Relaxed structures from a DFT study of interstitial H in amorphous InGaZnO4 (cooled at 270 K/ps)

They can include metastable forms and reference structures, such as a clean host or a free molecule. Learned potentials proposed many of the starting structures, and made any amorphous part.

A periodic cell (24 Ga, 1 H, 24 In, 96 O and 24 Zn atoms, charge -1), relaxed in r2SCAN:
169
Lattice="12.8965 0 0 0 12.8965 0 0 0 12.8965" pbc="T T T"
O 12.285 7.06 0.023
Zn 10.456 7.755 0.006
In 0.247 8.974 0.032
O 0.539 0.562 0.077
O 0.574 4.59 0.125
In 6.254 8.249 0.056
In 12.788 2.521 0.168
O 6.117 2.498 0.366
Zn 5.446 4.456 0.466
O 6.816 5.934 0.645
Ga 3.018 7.446 0.581
In 3.443 11.024 0.551
O 10.593 9.482 0.822
Zn 8.721 9.938 0.84
O 5.273 10.157 0.848
Ga 0.178 11.915 0.898
O 9.856 6.068 1.09
In 11.841 5.348 1.222
O 4.669 7.602 1.281
O 9.015 1.799 1.35
O 4.418 0.012 1.548
Zn 3.372 1.861 1.541
O 1.765 11.321 1.634
In 6.396 11.772 1.633
O 11.537 3.32 1.667
O 4.044 3.964 1.663
In 2.072 4.63 1.69
O 7.481 8.701 1.668
O 8.547 11.673 1.747
O 1.805 6.706 1.796
O 1.474 2.551 1.854
In 7.151 2.278 2.096
O 12.863 9.026 2.337
O 11.933 11.693 2.264
Zn 6.697 5.886 2.535
Ga 10.256 2.437 2.572
Zn 4.936 9.072 2.644
Ga 11.156 9.934 2.596
Zn 10.048 6.801 3.002
O 6.846 0.48 3.078
Zn 1.427 10.139 3.1
O 11.898 6.037 3.232
Zn 0.554 7.335 3.183
O 6.708 3.822 3.388
O 3.136 9.236 3.384
Zn 7.978 8.486 3.489
O 10.008 8.666 3.489
O 10.544 0.877 3.559
O 5.135 5.962 3.638
O 8.244 6.408 3.595
O 5.513 11.048 3.555
O 3.621 1.961 3.669
In 4.506 3.975 3.799
O 2.209 4.443 3.835
In 8.766 12.412 3.758
In 4.797 0.164 3.881
In 1.358 2.271 3.951
O 9.724 3.452 4.05
O 0.793 0.145 4.116
Ga 11.887 12.533 4.106
O 10.664 11.108 4.188
O 6.077 8.534 4.396
O 8.086 10.479 4.479
Zn 11.575 4.703 4.686
O 12.377 2.907 4.757
In 8.216 4.747 4.898
O 1.346 7.616 5.018
Ga 6.351 10.301 5.034
Ga 5.584 6.881 5.143
Ga 3.004 8.681 5.08
O 0.912 10.352 5.065
O 3.492 12.235 5.304
Ga 1.677 12.049 5.41
O 8.551 0.789 5.5
In 9.79 9.802 5.547
O 5.506 1.32 5.583
In 10.369 1.871 5.61
In 2.316 5.546 5.583
O 3.854 7.121 5.75
O 10.154 5.529 5.862
O 11.507 8.552 5.9
O 11.572 0.151 6.018
Zn 3.769 2.105 5.972
O 4.032 4.118 5.983
O 1.734 2.246 6.099
O 6.883 6.077 6.124
Ga 0.39 8.883 6.118
Ga 7.141 1.673 6.279
O 0.268 5.044 6.291
O 7.76 3.43 6.5
O 8.891 8.088 6.519
Ga 0.085 3.164 6.591
Ga 10.496 7.182 6.59
O 3.295 9.556 6.66
O 6.194 10.807 6.754
Zn 4.27 11.286 6.88
O 11.107 3.166 7.064
O 1.538 12.364 7.18
O 9.513 10.814 7.327
Ga 7.598 7.346 7.626
Zn 3.818 7.878 7.646
Zn 6.772 4.683 7.655
O 2.524 5.641 7.697
O 0.707 8.221 7.821
In 10.99 12.129 7.826
O 5.836 7.89 7.878
Zn 1.906 1.232 7.965
O 3.775 2.178 8.022
Ga 3.735 4.182 7.969
In 10.06 4.718 8.049
O 6.885 1.306 8.117
In 0.492 6.163 8.092
Zn 7.706 10.696 8.052
O 11.236 6.734 8.252
O 12.485 10.638 8.331
O 0.464 2.665 8.444
O 8.298 5.769 8.383
O 9.974 0.978 8.499
O 4.355 12.356 8.579
O 5.235 4.912 8.692
Ga 1.267 11.342 8.664
Ga 5.15 1.117 8.781
O 7.782 8.801 9.151
Ga 8.305 0.752 9.263
In 12.061 8.786 9.291
O 2.482 10.31 9.544
O 1.399 0.06 9.624
O 3.802 7.786 9.571
Ga 5.807 8.532 9.634
O 7.839 11.912 9.571
In 11.646 1.876 9.735
O 10.508 3.689 9.775
O 2.965 4.048 9.827
Ga 1.174 3.708 9.887
O 0.341 5.314 9.966
Ga 3.978 11.268 10.017
O 11.66 12.62 10.048
H 12.623 12.481 10.139
O 5.436 10.217 10.323
O 5.345 1.62 10.532
In 4.417 5.958 10.485
O 10.507 9.507 10.525
Zn 2.374 8.615 10.57
Ga 8.807 8.755 10.674
O 8.309 1.792 10.806
O 0.501 8.211 10.801
O 0.677 2.401 11.043
Zn 3.993 2.993 11.053
O 5.966 7.389 11.089
Zn 6.942 11.265 11.147
Ga 9.606 3.09 11.269
Zn 6.781 2.937 11.4
In 1.963 0.653 11.484
O 5.306 4.364 11.469
Zn 10.876 11.273 11.533
Zn 0.791 6.206 11.645
O 9.098 7.193 11.648
O 3.585 12.094 11.639
O 10.993 2.083 11.878
O 8.379 4.176 11.986
O 2.803 6.374 11.961
O 7.811 9.675 11.967
O 12.662 10.873 12.307
Zn 5.165 0.804 12.457
O 3.344 1.857 12.455
O 6.836 12.586 12.584
Ga 8.457 5.811 12.721
O 2.415 9.094 12.732
In 9.125 0.097 12.824

A periodic cell (24 Ga, 1 H, 24 In, 96 O and 24 Zn atoms, charge -1), relaxed in HSE06:
169
Lattice="12.8965 0 0 0 12.8965 0 0 0 12.8965" pbc="T T T"
O 12.303 7.06 0.032
Zn 10.473 7.749 0.015
In 0.262 8.97 0.032
O 0.537 0.565 0.084
O 0.571 4.579 0.148
In 6.25 8.253 0.064
In 12.779 2.519 0.159
O 6.126 2.512 0.362
Zn 5.439 4.457 0.465
In 3.445 11.027 0.548
Ga 3.016 7.436 0.57
O 6.825 5.923 0.652
O 10.575 9.473 0.845
Zn 8.707 9.93 0.857
O 5.264 10.166 0.866
Ga 0.189 11.916 0.91
O 9.87 6.066 1.087
In 11.837 5.336 1.218
O 4.664 7.607 1.262
O 9.002 1.787 1.366
Zn 3.361 1.859 1.543
O 4.415 0.018 1.561
O 11.52 3.309 1.645
O 1.779 11.324 1.632
In 6.374 11.785 1.644
O 4.032 3.964 1.667
In 2.063 4.613 1.713
O 7.465 8.688 1.672
O 1.821 6.682 1.788
O 8.518 11.668 1.765
O 1.468 2.546 1.877
In 7.142 2.274 2.092
O 12.87 9.021 2.334
O 11.952 11.682 2.277
Zn 6.711 5.865 2.542
Ga 10.252 2.432 2.57
Zn 4.932 9.063 2.644
Ga 11.163 9.925 2.599
Zn 10.057 6.795 3.007
O 6.84 0.489 3.076
Zn 1.439 10.132 3.094
O 11.906 6.021 3.217
Zn 0.564 7.321 3.168
O 6.7 3.814 3.373
O 3.14 9.224 3.398
Zn 7.982 8.474 3.489
O 10.009 8.66 3.496
O 10.537 0.868 3.552
O 5.142 5.953 3.64
O 8.254 6.39 3.598
O 5.518 11.066 3.568
O 3.623 1.967 3.688
In 4.501 3.98 3.794
O 2.214 4.445 3.847
In 8.756 12.413 3.763
In 4.793 0.168 3.89
In 1.359 2.261 3.966
O 9.718 3.44 4.047
O 0.785 0.141 4.139
Ga 11.879 12.53 4.106
O 10.663 11.101 4.181
O 6.08 8.535 4.394
O 8.094 10.485 4.486
Zn 11.581 4.701 4.696
O 12.382 2.902 4.751
In 8.219 4.74 4.897
O 1.346 7.606 5.019
Ga 6.359 10.3 5.027
Ga 5.58 6.881 5.135
Ga 2.997 8.673 5.089
O 0.931 10.335 5.074
O 3.486 12.234 5.3
Ga 1.677 12.039 5.42
O 8.552 0.8 5.488
In 9.793 9.807 5.544
O 5.505 1.299 5.584
In 10.369 1.869 5.591
In 2.322 5.533 5.594
O 10.146 5.539 5.843
O 3.854 7.116 5.756
O 11.498 8.553 5.899
O 11.551 0.149 6.014
Zn 3.776 2.115 5.967
O 4.037 4.119 5.979
O 1.724 2.256 6.108
O 6.885 6.095 6.116
Ga 0.38 8.865 6.104
Ga 7.135 1.671 6.268
O 0.263 5.038 6.292
O 7.718 3.434 6.471
O 8.899 8.101 6.531
Ga 0.072 3.163 6.589
Ga 10.492 7.182 6.585
O 3.31 9.557 6.653
O 6.201 10.798 6.745
Zn 4.285 11.296 6.873
O 11.086 3.179 7.03
O 1.532 12.363 7.185
O 9.524 10.825 7.312
Zn 6.759 4.702 7.64
Ga 7.609 7.347 7.623
Zn 3.863 7.913 7.642
O 2.495 5.603 7.689
O 0.668 8.211 7.816
In 10.991 12.133 7.819
O 5.86 7.895 7.901
Zn 1.898 1.237 7.962
O 3.779 2.172 8.014
Ga 3.726 4.173 7.975
In 10.072 4.73 8.04
O 6.883 1.297 8.104
In 0.481 6.156 8.086
Zn 7.719 10.707 8.051
O 11.233 6.702 8.23
O 0.432 2.656 8.448
O 8.305 5.763 8.359
O 12.484 10.658 8.355
O 9.987 0.962 8.514
O 4.362 12.353 8.587
O 5.22 4.915 8.69
Ga 1.271 11.353 8.674
Ga 5.152 1.116 8.778
O 7.793 8.804 9.168
Ga 8.305 0.763 9.255
In 12.079 8.81 9.301
O 2.48 10.312 9.546
O 1.412 0.062 9.636
O 3.812 7.783 9.565
Ga 5.832 8.542 9.649
O 7.844 11.926 9.571
In 11.634 1.879 9.743
O 10.507 3.689 9.746
O 2.95 4.022 9.816
Ga 1.164 3.699 9.88
O 0.348 5.311 9.957
Ga 3.974 11.268 10.02
H 12.652 12.52 10.122
O 11.687 12.637 10.053
O 5.436 10.225 10.323
O 5.341 1.626 10.524
In 4.428 5.971 10.475
O 10.516 9.509 10.514
Zn 2.379 8.606 10.568
Ga 8.818 8.762 10.687
O 8.295 1.842 10.756
O 0.499 8.222 10.801
O 0.686 2.401 11.05
Zn 3.991 2.996 11.053
O 5.958 7.404 11.105
Zn 6.953 11.269 11.147
Ga 9.601 3.105 11.241
Zn 6.78 2.963 11.391
In 1.958 0.654 11.495
O 5.288 4.38 11.468
Zn 10.902 11.293 11.517
Zn 0.79 6.198 11.642
O 3.559 12.079 11.642
O 9.102 7.205 11.663
O 11 2.122 11.852
O 2.801 6.398 11.931
O 8.393 4.196 11.972
O 7.813 9.678 11.973
O 12.658 10.861 12.34
Zn 5.176 0.823 12.455
O 3.345 1.845 12.451
O 6.83 12.584 12.599
Ga 8.462 5.818 12.726
O 2.409 9.089 12.747
In 9.112 0.068 12.874

A periodic cell (24 Ga, 24 In, 96 O and 24 Zn atoms), relaxed in r2SCAN:
168
Lattice="12.8965 0 0 0 12.8965 0 0 0 12.8965" pbc="T T T"
In 8.787 0.673 0.043
O 12.286 7.039 0.03
Zn 10.452 7.748 0.029
In 0.276 8.929 0.047
O 0.501 0.548 0.097
O 0.545 4.528 0.115
In 6.333 8.308 0.058
In 12.667 2.456 0.23
O 6.181 2.451 0.361
Zn 5.469 4.449 0.473
In 3.44 11.021 0.501
Ga 3.08 7.421 0.591
O 6.866 5.893 0.672
Zn 8.843 10.092 0.74
O 10.651 9.47 0.837
O 5.292 10.189 0.765
Ga 0.181 11.873 0.872
O 9.867 6.036 1.088
In 11.862 5.348 1.238
O 4.738 7.635 1.274
O 4.431 0.011 1.491
Zn 3.343 1.831 1.535
O 8.675 11.915 1.518
O 8.845 2.045 1.644
O 7.545 8.921 1.624
O 1.778 11.306 1.612
In 6.423 11.749 1.578
O 11.52 3.338 1.744
O 4.075 3.939 1.664
In 2.082 4.586 1.651
O 1.84 6.669 1.776
O 1.445 2.525 1.858
O 11.945 11.677 2.237
In 6.921 2.3 2.264
O 0.006 9.004 2.338
Zn 6.713 5.828 2.561
Zn 4.938 9.093 2.631
Ga 11.201 9.918 2.601
Ga 10.246 2.518 2.729
O 6.812 0.392 3.047
Zn 10.073 6.774 3.01
Zn 1.456 10.142 3.096
Zn 0.602 7.304 3.164
O 11.916 6.028 3.257
Zn 8.002 8.463 3.402
O 3.151 9.222 3.387
O 6.664 3.851 3.538
O 10.026 8.647 3.493
O 5.487 11.006 3.503
O 10.567 0.892 3.573
O 3.63 1.93 3.619
O 5.134 5.99 3.623
O 8.267 6.389 3.601
In 8.81 12.474 3.681
In 4.46 4.007 3.818
O 2.229 4.436 3.822
In 4.75 0.106 3.875
In 1.366 2.228 3.942
O 0.804 0.102 4.135
Ga 11.892 12.544 4.108
O 9.792 3.489 4.239
O 10.7 11.098 4.167
O 6.162 8.532 4.364
O 8.117 10.553 4.363
Zn 11.582 4.684 4.708
O 12.407 2.895 4.807
In 8.243 4.779 4.99
O 1.39 7.578 4.996
Ga 6.404 10.314 4.97
Ga 5.629 6.896 5.124
Ga 3.041 8.695 5.093
O 0.946 10.299 5.066
O 8.502 0.842 5.403
O 3.478 12.209 5.355
O 5.507 1.323 5.517
In 9.777 9.776 5.478
Ga 1.661 12.007 5.459
In 2.366 5.572 5.568
O 3.903 7.134 5.732
In 10.317 1.836 5.799
O 11.514 8.55 5.924
O 11.56 0.131 6.034
Zn 3.81 2.116 5.964
O 4.025 4.131 6.002
O 10.201 5.501 5.967
O 1.796 2.186 6.063
Ga 0.412 8.811 6.07
O 6.892 6.083 6.157
Ga 7.118 1.687 6.262
O 0.351 5.039 6.303
O 8.902 8.072 6.522
Ga 0.195 3.168 6.567
O 7.758 3.429 6.553
Ga 10.511 7.186 6.623
O 3.326 9.526 6.692
O 6.242 10.787 6.7
Zn 4.317 11.231 6.892
O 11.228 3.139 7.232
O 1.364 12.316 7.209
O 9.522 10.763 7.27
Zn 6.775 4.683 7.704
O 2.619 5.726 7.705
Ga 7.615 7.349 7.656
Zn 3.833 7.808 7.662
O 0.722 8.193 7.79
In 10.936 12.098 7.819
Zn 1.988 1.191 7.921
O 5.85 7.875 7.914
O 3.807 2.199 8.008
Ga 3.73 4.186 8.006
Zn 7.727 10.656 8.022
O 9.772 1.089 8.109
O 6.837 1.311 8.096
In 10.115 4.742 8.147
In 0.588 6.122 8.106
O 11.277 6.702 8.282
O 0.602 2.676 8.402
O 8.327 5.759 8.418
O 4.39 12.351 8.555
O 5.235 4.898 8.745
Ga 5.132 1.127 8.795
O 12.446 10.628 8.776
Ga 1.226 11.411 8.794
Ga 8.295 0.748 9.155
In 11.634 1.879 9.236
O 7.808 8.805 9.151
In 12.102 8.577 9.289
O 7.926 11.902 9.52
O 1.617 0.153 9.587
O 3.832 7.806 9.609
Ga 5.81 8.56 9.65
O 2.48 10.35 9.6
O 2.899 4.01 9.838
O 11.4 12.804 9.791
O 10.597 3.59 9.866
Ga 1.108 3.656 9.969
O 0.325 5.296 9.971
Ga 3.976 11.321 10.024
O 5.452 10.263 10.309
O 5.35 1.646 10.546
In 4.457 5.988 10.524
O 10.597 9.399 10.486
Zn 2.404 8.655 10.588
Ga 8.86 8.766 10.662
Zn 11.654 11.16 10.728
O 8.315 1.69 10.806
O 0.568 8.122 10.82
O 0.377 2.376 11.041
Zn 3.984 3.018 11.055
O 6.003 7.429 11.117
Zn 6.977 11.295 11.078
Ga 9.653 2.965 11.284
Zn 6.779 2.964 11.364
In 1.874 0.707 11.485
O 5.322 4.365 11.483
O 3.606 12.168 11.645
Zn 0.833 6.175 11.658
O 9.071 7.211 11.685
O 8.417 4.153 11.866
O 7.904 9.766 11.918
O 2.855 6.292 12.014
O 12.798 10.837 12.238
O 10.572 1.765 12.338
Zn 5.094 0.807 12.444
O 3.257 1.918 12.447
O 6.867 12.639 12.522
Ga 8.484 5.756 12.701
O 2.449 9.059 12.736
